Relaxed crystal structures

Cr3B7O13Br (F-43c), relaxed in r2SCAN+U:
{"group": "F-43c", "cell": {"a": 12.141}, "sites": [["Cr", "24c", 0, 0.25, 0.25], ["B", "24d", 0.25, 0, 0], ["B", "32e", 0.0799, 0.0799, 0.0799], ["O", "8a", 0, 0, 0], ["O", "96h", 0.0191, 0.0963, 0.1797], ["Br", "8b", 0.25, 0.25, 0.25]]}

CuCrMo2O8 (P-1), relaxed in r2SCAN+U:
{"group": "P-1", "cell": {"a": 5.486, "b": 5.228, "c": 7.342, "alpha": 80.56, "beta": 89.88, "gamma": 117.14}, "sites": [["Cr", "1a", 0, 0, 0], ["Cu", "1f", 0.5, 0, 0.5], ["Mo", "2i", 0.3229, 0.568, 0.2165], ["O", "2i", 0.3171, 0.6438, 0.4421], ["O", "2i", 0.1113, 0.1878, 0.2211], ["O", "2i", 0.6673, 0.6737, 0.1367], ["O", "2i", 0.2011, 0.7768, 0.0691]]}

HgCr2O7 (P21), relaxed in r2SCAN+U:
{"group": "P2_1", "cell": {"a": 5.381, "b": 8.73, "c": 7.927, "beta": 110.34}, "sites": [["Hg", "2a", 0.2246, 0.25, 0.2313], ["Cr", "2a", 0.561, 0.0823, 0.9864], ["Cr", "2a", 0.152, 0.9822, 0.5955], ["O", "2a", 0.3785, 0.0714, 0.1157], ["O", "2a", 0.7601, 0.225, 0.0392], ["O", "2a", 0.7219, 0.9266, 1.0001], ["O", "2a", 0.3522, 0.1048, 0.7623], ["O", "2a", 0.0749, 0.0697, 0.4071], ["O", "2a", 0.8812, 0.9391, 0.6384], ["O", "2a", 0.3182, 0.8313, 0.5943]]}

Tl2Cr3O12 (R-3), relaxed in r2SCAN+U:
{"group": "R-3", "cell": {"a": 9.01, "c": 24.95}, "sites": [["Tl", "6c", 0, 0, 0.1501], ["Tl", "6c", 0, 0, 0.3577], ["Cr", "18f", 0.2877, -0.0013, 0.2494], ["O", "18f", 0.1359, 0.9094, 0.2041], ["O", "18f", 0.205, 0.0053, 0.3071], ["O", "18f", 0.4299, 0.1945, 0.2313], ["O", "18f", 0.3797, 0.882, 0.2554]]}

Tl2Cr3O12 (Pbcn), relaxed in r2SCAN+U:
{"group": "Pbcn", "cell": {"a": 12.931, "b": 8.739, "c": 8.789}, "sites": [["Tl", "8d", 0.093, 0.2472, 0.1034], ["Cr", "4c", 0, 0.6074, 0.25], ["Cr", "8d", 0.168, 0.1168, 0.4702], ["O", "8d", 0.072, 0.2811, 0.8577], ["O", "8d", 0.0735, 0.4999, 0.1431], ["O", "8d", 0.0835, 0.2217, 0.3583], ["O", "8d", 0.0997, 0.0056, 0.5831], ["O", "8d", 0.2392, 0.0178, 0.3654], ["O", "8d", 0.2387, 0.2327, 0.5765]]}

TlCrO4Cl (P4/n), relaxed in r2SCAN+U:
{"group": "P4/n", "origin": 2, "cell": {"a": 6.929, "c": 5.176}, "sites": [["Tl", "2c", 0.25, 0.25, 0.3112], ["Cr", "2b", 0.25, 0.75, 0.5], ["Cl", "2c", 0.25, 0.25, 0.8181], ["O", "8g", 0.5659, 0.3063, 0.3152]]}

HgCrO4 (I41/amd), relaxed in r2SCAN+U:
{"group": "I4_1/amd", "origin": 2, "cell": {"a": 6.978, "c": 6.65}, "sites": [["Hg", "4a", 0, 0.75, 0.125], ["Cr", "4b", 0, 0.25, 0.375], ["O", "16h", 0, 0.0613, 0.2269]]}

HgCrO4 (P21/c), relaxed in r2SCAN+U:
{"group": "P2_1/c", "cell": {"a": 5.502, "b": 8.554, "c": 8.87, "beta": 123.83}, "sites": [["Hg", "4e", 0.0899, 0.0377, 0.3374], ["Cr", "4e", 0.3858, 0.6884, 0.6628], ["O", "4e", 0.1989, 0.6418, 0.1083], ["O", "4e", 0.2294, 0.5722, 0.4929], ["O", "4e", 0.2821, 0.2212, 0.7782], ["O", "4e", 0.4, 0.6088, 0.8409]]}

HgCrO4 (Pmn21), relaxed in r2SCAN+U:
{"group": "Pmn2_1", "cell": {"a": 6.711, "b": 5.32, "c": 4.935}, "sites": [["Hg", "2a", 0, 0.1735, 0.26], ["Cr", "2a", 0, 0.676, 0.8194], ["O", "2a", 0, 0.6733, 0.1457], ["O", "2a", 0, 0.3883, 0.7171], ["O", "4b", 0.199, 0.8362, 0.7068]]}

CdCrO4 (Pmn21), relaxed in r2SCAN+U:
{"group": "Pmn2_1", "cell": {"a": 6.6, "b": 4.975, "c": 4.925}, "sites": [["Cd", "2a", 0, 0.0876, 0.26], ["Cr", "2a", 0, 0.6518, 0.7205], ["O", "2a", 0, 0.6794, 0.0504], ["O", "2a", 0, 0.3359, 0.6346], ["O", "4b", 0.2005, 0.8066, 0.592]]}

Tl2Cr3O12 (P21/c), relaxed in r2SCAN+U:
{"group": "P2_1/n", "cell": {"a": 9.078, "b": 9.553, "c": 12.726, "beta": 91.18}, "sites": [["Tl", "4e", 0.2455, 0.4677, 0.1186], ["Tl", "4e", 0.7525, 0.4706, 0.3836], ["Cr", "4e", 0.1061, 0.1219, 0.1429], ["Cr", "4e", 0.6018, 0.1284, 0.346], ["Cr", "4e", 0.0359, 0.247, 0.4895], ["O", "4e", 0.9371, 0.1181, 0.0938], ["O", "4e", 0.1182, 1.0073, 0.2379], ["O", "4e", 0.2248, 0.0836, 0.0519], ["O", "4e", 0.1459, 0.2786, 0.1888], ["O", "4e", 0.4362, 0.0806, 0.3065], ["O", "4e", 0.7262, 0.0396, 0.2815], ["O", "4e", 0.6222, 0.0983, 0.4715], ["O", "4e", 0.6173, 0.2967, 0.3222], ["O", "4e", 0.9419, 0.1287, 0.5523], ["O", "4e", 0.9368, 0.3106, 0.3914], ["O", "4e", 0.1856, 0.1748, 0.4437], ["O", "4e", 0.08, 0.3727, 0.5721]]}

Tl2Cr3O12 (C2/c), relaxed in r2SCAN+U:
{"group": "C2/c", "cell": {"a": 7.265, "b": 11.74, "c": 10.776, "beta": 112.32}, "sites": [["Tl", "8f", 0.322, 0.3803, 0.4064], ["Cr", "4e", 0, 0.1278, 0.25], ["Cr", "8f", 0.147, 0.3964, 0.0444], ["O", "8f", 0.1681, 0.0504, 0.2284], ["O", "8f", 0.1166, 0.2061, 0.3883], ["O", "8f", 0.2298, 0.3303, 0.1914], ["O", "8f", 0.3668, 0.4396, 0.0342], ["O", "8f", 0.0631, 0.4631, 0.4297], ["O", "8f", 0.4503, 0.1982, 0.065]]}
